Relaxed structures from a DFT study of these cases:
- the reaction C3H9Si* + H2O → C3H10OSi + H* at a full inhibitor layer of (dimethylamino)trimethylsilane (bound by SiMe3(NMe2) + H* → SiC3H9* + C2H7N; 2.5 per nm²) on amorphous HfO2 with 6.7 OH per nm²
- the reaction C3H9OSi* + H2O → C3H10OSi + OH* at a full inhibitor layer of (dimethylamino)trimethylsilane (bound by SiMe3(NMe2) + H* → SiC3H9* + C2H7N; 2.5 per nm²) on amorphous HfO2 with 6.7 OH per nm²
- H2O adsorbed on a full inhibitor layer of (dimethylamino)trimethylsilane (bound by SiMe3(NMe2) + H* → SiC3H9* + C2H7N; 2.5 per nm²) on amorphous HfO2 with 6.7 OH per nm²

They can include metastable forms and reference structures, such as a clean host or a free molecule. Learned potentials proposed many of the starting structures, and made any amorphous part.

A slab (C9H40Hf28O64Si3), relaxed in r2SCAN+rVV10 with the first 49 atoms held:
144
Lattice="11.0452 0 0 -0.3012 10.8186 0 0 0 32.5" pbc="T T F"
H 3.936 6.808 6
O 4.147 7.473 6.655
H 0.503 1.544 7.021
H 2.618 3.776 7.005
O 1.034 0.885 7.479
O 1.971 3.436 7.627
H 6.892 8.544 7.691
O 1.544 9.102 7.869
O 9.528 8.735 8.066
Hf 3.057 7.979 8.209
H 4.377 10.627 8.22
O 2.018 6.307 8.3
O 4.565 9.685 8.312
O 6.901 8.257 8.61
Hf -0.088 9.996 8.559
O 10.165 4.413 8.75
Hf 2.333 1.742 8.914
O 4.261 1.958 8.916
Hf 1.026 4.792 8.981
H 6.879 6.044 8.958
O 9.872 0.572 9.287
O 6.962 5.309 9.578
O 7.571 2.533 9.751
Hf 8.725 8.243 9.782
O 1.72 0.124 9.932
Hf 5.617 9.168 10.042
O 1.548 3.061 10.13
Hf 8.717 4.309 10.109
O 3.958 7.954 10.117
Hf 5.618 2.347 10.356
O 9.403 6.454 10.389
O 10.53 9.066 10.431
O 5.564 0.263 10.567
Hf 8.797 1.012 10.78
O 7.66 9.826 10.836
O 0.983 5.385 10.872
O 5.046 4.194 10.951
O 6.887 7.56 10.973
O 9.74 2.813 11.216
Hf 6.206 5.764 11.69
O 1.466 8.172 11.661
Hf 0.733 10.249 11.7
Hf -0.152 6.857 11.828
Hf 0.517 3.438 11.92
O 7.726 4.499 11.956
O 4.279 2.079 12.061
O 6.846 1.814 12.203
Hf 3.387 7.977 12.179
O 5.192 9.052 12.168
O 9.965 0.182 12.265
O 0.996 1.491 12.348
O 4.172 6.124 12.348
Hf 5.189 0.312 12.638
O 10.285 5.045 12.595
O 2.783 10.194 12.564
Hf 4.039 3.951 12.816
O 9.397 8.104 12.801
Hf 7.37 8.684 12.758
O 2.067 4.015 13.155
O 6.74 6.885 13.477
O 6.714 10.459 13.495
Hf 7.475 3.152 13.589
O 5.803 4.32 13.605
O 0.442 9.901 13.736
O 0.38 6.885 13.918
Hf 10.78 1.066 13.991
O -0.062 3.155 14.199
O 2.988 8.112 14.241
O 8.85 1.748 14.314
O 4.493 0.046 14.531
Hf 10.233 5.153 14.579
Hf 10.126 8.607 14.745
Hf 2.267 10.096 14.743
O 3.851 2.779 14.823
O 8.287 4.699 14.846
O 6.473 1.881 14.929
O 7.921 8.751 14.88
H 5.72 4.914 14.972
O 1.558 1.229 15.064
Hf 1.871 3.333 15.107
O 3.215 5.225 15.149
Hf 7.888 0.164 15.166
Hf 7.457 6.664 15.4
Hf 1.912 6.795 15.354
O 9.605 10.529 15.388
O 9.493 6.838 15.618
O 0.755 5.03 15.809
Hf 4.833 1.457 15.938
O 5.824 5.363 15.885
O 0.976 8.633 15.901
O 3.125 10.774 16.667
O 6.675 0.263 16.858
Hf 4.157 4.898 16.957
H 10.466 2.874 17.213
O 2.55 3.463 17.164
O 2.888 6.642 17.204
O 6.912 7.4 17.153
H 0.256 1.31 17.324
O 5.121 2.991 17.401
H 1.291 8.897 17.531
H 2.706 10.507 17.499
H 6.01 3.113 17.75
H 6.328 6.909 17.742
C 0.03 2.235 17.861
H 2.791 7.245 17.955
H 8.351 8.907 18.019
H 9.218 10.466 18.036
O 1.738 9.038 18.411
Si 6.779 10.765 18.446
Si 1.58 3.084 18.469
C 8.421 9.883 18.506
H 5.184 8.914 18.609
H 10.457 1.977 18.727
H 0.589 5.327 18.673
O 4.87 5.541 18.695
H 7.896 2.286 18.781
H 1.035 9.044 19.065
H 2.48 0.897 19.22
C 5.394 9.8 19.211
C 7.273 1.583 19.344
C 1.136 4.664 19.347
H 4.479 10.397 19.262
H 6.307 2.051 19.545
C 2.517 1.924 19.591
H 8.703 9.721 19.551
H 3.567 2.217 19.667
H 2.027 5.196 19.688
H 7.028 7.469 19.864
H 0.512 4.466 20.223
H 7.583 5.828 20.166
H 3.643 7.937 20.163
H 5.634 9.48 20.228
H 7.762 1.429 20.311
Si 5.116 5.908 20.275
C 6.849 6.579 20.471
H 2.095 1.922 20.599
C 3.838 7.138 20.879
H 5.669 3.599 21.044
H 2.888 6.644 21.098
H 3.949 3.946 21.261
C 4.952 4.373 21.329
H 7.051 6.834 21.515
H 4.176 7.608 21.807
H 5.133 4.617 22.38

A slab (C9H38Hf28O63Si3), relaxed in r2SCAN+rVV10 with the first 49 atoms held:
141
Lattice="11.0452 0 0 -0.3012 10.8186 0 0 0 32.5" pbc="T T F"
H 3.936 6.808 6
O 4.147 7.473 6.655
H 0.503 1.544 7.021
H 2.618 3.776 7.005
O 1.034 0.885 7.479
O 1.971 3.436 7.627
H 6.892 8.544 7.691
O 1.544 9.102 7.869
O 9.528 8.735 8.066
Hf 3.057 7.979 8.209
H 4.377 10.627 8.22
O 2.018 6.307 8.3
O 4.565 9.685 8.312
O 6.901 8.257 8.61
Hf -0.088 9.996 8.559
O 10.165 4.413 8.75
Hf 2.333 1.742 8.914
O 4.261 1.958 8.916
Hf 1.026 4.792 8.981
H 6.879 6.044 8.958
O 9.872 0.572 9.287
O 6.962 5.309 9.578
O 7.571 2.533 9.751
Hf 8.725 8.243 9.782
O 1.72 0.124 9.932
Hf 5.617 9.168 10.042
O 1.548 3.061 10.13
Hf 8.717 4.309 10.109
O 3.958 7.954 10.117
Hf 5.618 2.347 10.356
O 9.403 6.454 10.389
O 10.53 9.066 10.431
O 5.564 0.263 10.567
Hf 8.797 1.012 10.78
O 7.66 9.826 10.836
O 0.983 5.385 10.872
O 5.046 4.194 10.951
O 6.887 7.56 10.973
O 9.74 2.813 11.216
Hf 6.206 5.764 11.69
O 1.466 8.172 11.661
Hf 0.733 10.249 11.7
Hf -0.152 6.857 11.828
Hf 0.517 3.438 11.92
O 7.726 4.499 11.956
O 4.279 2.079 12.061
O 6.846 1.814 12.203
Hf 3.387 7.977 12.179
O 5.192 9.052 12.168
O 9.965 0.184 12.262
O 4.173 6.123 12.346
O 0.998 1.493 12.35
Hf 5.183 0.307 12.646
O 10.283 5.044 12.593
O 2.784 10.195 12.573
Hf 4.038 3.955 12.81
O 9.401 8.105 12.805
Hf 7.376 8.683 12.758
O 2.068 4.013 13.151
O 6.741 6.884 13.476
O 6.719 10.46 13.485
Hf 7.48 3.152 13.581
O 5.803 4.318 13.601
O 0.439 9.911 13.731
O 0.385 6.877 13.916
Hf 10.779 1.069 13.991
O -0.064 3.16 14.199
O 2.994 8.101 14.244
O 8.85 1.749 14.316
O 4.507 0 14.558
Hf 10.233 5.157 14.577
O 3.853 2.787 14.829
O 8.288 4.7 14.842
Hf 10.139 8.611 14.754
Hf 2.251 10.079 14.753
O 6.468 1.874 14.906
O 7.917 8.753 14.882
H 5.734 4.904 14.953
O 1.547 1.234 15.076
Hf 1.863 3.344 15.104
Hf 7.889 0.158 15.16
O 3.201 5.223 15.152
Hf 7.458 6.664 15.396
Hf 1.894 6.821 15.375
O 9.605 10.532 15.386
O 9.492 6.84 15.616
O 0.75 5.035 15.818
Hf 4.837 1.458 15.919
O 5.833 5.345 15.874
O 0.982 8.641 15.867
O 3.382 0 16.686
O 6.675 0.267 16.852
Hf 4.165 4.865 16.927
O 6.89 7.396 17.146
H 10.421 2.95 17.226
O 2.536 3.444 17.165
O 2.913 6.614 17.213
H 0.167 1.363 17.292
H 2.735 0.168 17.376
O 5.113 2.962 17.41
H 6.309 6.883 17.72
H 5.988 3.076 17.796
C -0.024 2.283 17.853
H 2.941 7.14 18.015
H 8.347 8.905 18.002
H 9.218 10.458 18.03
Si 6.778 10.757 18.437
Si 1.548 3.091 18.46
C 8.417 9.877 18.496
H 5.24 8.869 18.593
H 10.409 2.02 18.721
H 0.623 5.359 18.689
O 4.874 5.521 18.674
H 7.859 2.287 18.799
C 5.395 9.773 19.186
H 4.464 10.346 19.184
H 2.352 0.862 19.279
C 7.25 1.566 19.355
C 1.144 4.668 19.357
H 8.703 9.705 19.538
C 2.452 1.905 19.591
H 6.278 2.015 19.566
H 3.517 2.142 19.633
H 2.051 5.163 19.711
H 7.048 7.423 19.796
H 0.508 4.478 20.225
H 7.605 5.797 20.16
H 3.713 7.945 20.19
H 5.613 9.484 20.216
H 7.744 1.408 20.318
Si 5.138 5.877 20.25
C 6.868 6.557 20.435
H 2.055 1.963 20.608
C 3.864 7.107 20.872
H 5.703 3.577 21.036
H 2.896 6.631 21.047
H 3.976 3.906 21.224
C 4.974 4.344 21.307
H 7.067 6.851 21.469
H 4.187 7.532 21.827
H 5.135 4.592 22.359

A slab (C6H30Hf28O63Si2), relaxed in r2SCAN+rVV10 with the first 49 atoms held:
129
Lattice="11.0452 0 0 -0.3012 10.8186 0 0 0 32.5" pbc="T T F"
H 3.936 6.808 6
O 4.147 7.473 6.655
H 0.503 1.544 7.021
H 2.618 3.776 7.005
O 1.034 0.885 7.479
O 1.971 3.436 7.627
H 6.892 8.544 7.691
O 1.544 9.102 7.869
O 9.528 8.735 8.066
Hf 3.057 7.979 8.209
H 4.377 10.627 8.22
O 2.018 6.307 8.3
O 4.565 9.685 8.312
O 6.901 8.257 8.61
Hf -0.088 9.996 8.559
O 10.165 4.413 8.75
Hf 2.333 1.742 8.914
O 4.261 1.958 8.916
Hf 1.026 4.792 8.981
H 6.879 6.044 8.958
O 9.872 0.572 9.287
O 6.962 5.309 9.578
O 7.571 2.533 9.751
Hf 8.725 8.243 9.782
O 1.72 0.124 9.932
Hf 5.617 9.168 10.042
O 1.548 3.061 10.13
Hf 8.717 4.309 10.109
O 3.958 7.954 10.117
Hf 5.618 2.347 10.356
O 9.403 6.454 10.389
O 10.53 9.066 10.431
O 5.564 0.263 10.567
Hf 8.797 1.012 10.78
O 7.66 9.826 10.836
O 0.983 5.385 10.872
O 5.046 4.194 10.951
O 6.887 7.56 10.973
O 9.74 2.813 11.216
Hf 6.206 5.764 11.69
O 1.466 8.172 11.661
Hf 0.733 10.249 11.7
Hf -0.152 6.857 11.828
Hf 0.517 3.438 11.92
O 7.726 4.499 11.956
O 4.279 2.079 12.061
O 6.846 1.814 12.203
Hf 3.387 7.977 12.179
O 5.192 9.052 12.168
O 9.962 0.184 12.264
O 0.993 1.491 12.349
O 4.171 6.123 12.342
Hf 5.18 0.305 12.642
O 10.285 5.044 12.594
O 2.785 10.196 12.569
Hf 4.034 3.959 12.806
O 9.402 8.106 12.811
Hf 7.374 8.677 12.764
O 2.065 3.996 13.147
O 6.747 6.88 13.473
O 6.713 10.457 13.5
Hf 7.488 3.15 13.58
O 5.808 4.313 13.58
O 0.439 9.915 13.731
O 0.399 6.875 13.911
Hf 10.774 1.068 13.992
O -0.067 3.159 14.203
O 2.999 8.113 14.244
O 8.847 1.744 14.319
O 4.497 0.026 14.555
Hf 10.247 5.157 14.579
O 3.864 2.81 14.839
O 8.302 4.699 14.84
Hf 10.143 8.615 14.758
Hf 2.249 10.086 14.751
O 6.48 1.887 14.935
H 5.747 4.929 14.88
O 7.911 8.746 14.898
O 1.55 1.238 15.072
Hf 1.863 3.343 15.102
O 3.195 5.236 15.098
Hf 7.879 0.157 15.174
Hf 7.483 6.659 15.409
Hf 1.902 6.831 15.376
O 9.598 10.53 15.391
O 9.519 6.841 15.615
O 0.763 5.031 15.825
O 5.839 5.363 15.809
Hf 4.834 1.462 15.929
O 0.985 8.651 15.864
O 3.376 0.005 16.689
O 6.606 0.223 16.84
Hf 4.189 4.86 16.852
O 2.58 3.444 17.155
O 2.982 6.626 17.173
O 7.01 7.247 17.222
H 10.539 2.821 17.262
H 2.725 0.132 17.384
O 5.184 3.002 17.397
H 0.33 1.276 17.459
H 6.12 3.107 17.6
H 6.319 6.858 17.776
H 4.893 8.753 17.929
C 0.103 2.226 17.951
H 3.096 7.117 17.991
H 8.371 8.907 17.951
H 9.014 10.551 18.217
Si 6.537 10.504 18.409
Si 1.63 3.157 18.496
C 8.265 9.821 18.537
H 0.604 5.399 18.598
O 4.872 5.638 18.59
H 10.524 2.011 18.824
C 5.182 9.295 18.831
H 5.445 5.125 19.164
H 4.3 9.813 19.215
H 2.988 1.197 19.275
H 7.48 1.922 19.307
C 1.153 4.765 19.298
H 5.743 1.638 19.523
C 6.727 1.166 19.552
H 2.036 5.313 19.636
H 5.5 8.562 19.575
H 8.483 9.567 19.579
C 2.63 2.138 19.699
H 3.51 2.7 20.023
H 0.518 4.586 20.17
H 6.912 0.85 20.583
H 2.043 1.897 20.589

A slab (C6H30Hf28O63Si2), relaxed in r2SCAN+rVV10 with the first 49 atoms held:
129
Lattice="11.0452 0 0 -0.3012 10.8186 0 0 0 32.5" pbc="T T F"
H 3.936 6.808 6
O 4.146 7.474 6.655
H 0.503 1.544 7.021
H 2.618 3.776 7.005
O 1.034 0.885 7.479
O 1.971 3.436 7.627
H 6.892 8.544 7.691
O 1.544 9.102 7.87
O 9.528 8.735 8.066
Hf 3.057 7.979 8.209
H 4.377 10.627 8.22
O 2.018 6.307 8.3
O 4.565 9.685 8.312
O 6.901 8.256 8.61
Hf -0.088 9.996 8.558
O 10.165 4.413 8.75
Hf 2.333 1.742 8.914
O 4.261 1.958 8.916
Hf 1.026 4.792 8.981
H 6.879 6.044 8.958
O 9.872 0.572 9.287
O 6.962 5.309 9.578
O 7.57 2.533 9.751
Hf 8.725 8.243 9.782
O 1.72 0.124 9.932
Hf 5.617 9.168 10.042
O 1.548 3.061 10.13
Hf 8.717 4.309 10.109
O 3.958 7.954 10.117
Hf 5.618 2.347 10.356
O 9.403 6.454 10.39
O 10.53 9.066 10.431
O 5.564 0.263 10.567
Hf 8.797 1.012 10.78
O 7.66 9.826 10.836
O 0.983 5.385 10.872
O 5.046 4.194 10.951
O 6.887 7.56 10.973
O 9.74 2.813 11.216
Hf 6.206 5.764 11.69
O 1.466 8.172 11.661
Hf 0.732 10.249 11.7
Hf -0.152 6.857 11.828
Hf 0.517 3.438 11.92
O 7.726 4.499 11.956
O 4.279 2.08 12.061
O 6.846 1.814 12.203
Hf 3.387 7.977 12.179
O 5.192 9.052 12.168
O 9.967 0.186 12.261
O 4.169 6.123 12.345
O 0.996 1.493 12.352
Hf 5.183 0.306 12.645
O 10.281 5.042 12.587
O 2.785 10.199 12.571
Hf 4.033 3.957 12.804
O 9.399 8.11 12.814
Hf 7.372 8.67 12.765
O 2.065 4.007 13.154
O 6.747 6.874 13.469
O 6.719 10.453 13.497
Hf 7.481 3.152 13.582
O 5.801 4.311 13.589
O 0.439 9.916 13.732
O 0.4 6.874 13.899
Hf 10.774 1.07 13.991
O -0.066 3.159 14.202
O 3.001 8.114 14.243
O 8.846 1.746 14.316
O 4.5 0.02 14.558
Hf 10.244 5.154 14.57
O 3.857 2.804 14.847
O 8.297 4.703 14.839
Hf 10.143 8.617 14.757
Hf 2.251 10.09 14.75
O 6.482 1.876 14.931
H 5.713 4.964 14.892
O 7.899 8.735 14.913
O 1.543 1.238 15.082
Hf 1.862 3.347 15.111
O 3.195 5.236 15.13
Hf 7.875 0.159 15.171
Hf 7.496 6.648 15.411
Hf 1.894 6.826 15.359
O 9.592 10.528 15.386
O 9.531 6.839 15.601
O 0.754 5.037 15.816
O 5.812 5.403 15.814
Hf 4.839 1.466 15.932
O 0.984 8.647 15.862
O 3.368 0.018 16.696
O 6.592 0.196 16.837
Hf 4.181 4.882 16.89
O 2.534 3.489 17.168
O 2.934 6.641 17.191
H 10.498 2.802 17.295
O 7.12 7.155 17.278
H 2.69 0.207 17.351
O 5.123 2.989 17.398
H 0.333 1.28 17.48
H 6.528 6.628 17.83
H 5.933 3.089 17.906
C 0.086 2.222 17.977
H 2.931 7.223 17.952
H 5.141 8.498 17.999
H 8.394 8.913 17.952
H 9.004 10.572 18.208
Si 6.531 10.476 18.4
Si 1.595 3.19 18.508
C 8.27 9.828 18.534
H 0.534 5.418 18.591
O 4.952 5.517 18.618
C 5.223 9.211 18.821
H 10.522 1.988 18.856
H 4.254 9.69 18.975
H 4.791 6.288 19.163
H 2.993 1.267 19.298
H 7.374 1.908 19.325
C 1.079 4.793 19.301
C 6.658 1.114 19.563
H 5.653 1.54 19.557
H 8.497 9.582 19.576
C 2.618 2.203 19.719
H 1.946 5.354 19.657
H 5.497 8.671 19.732
H 3.487 2.788 20.033
H 0.431 4.606 20.161
H 6.868 0.796 20.588
H 2.039 1.957 20.613
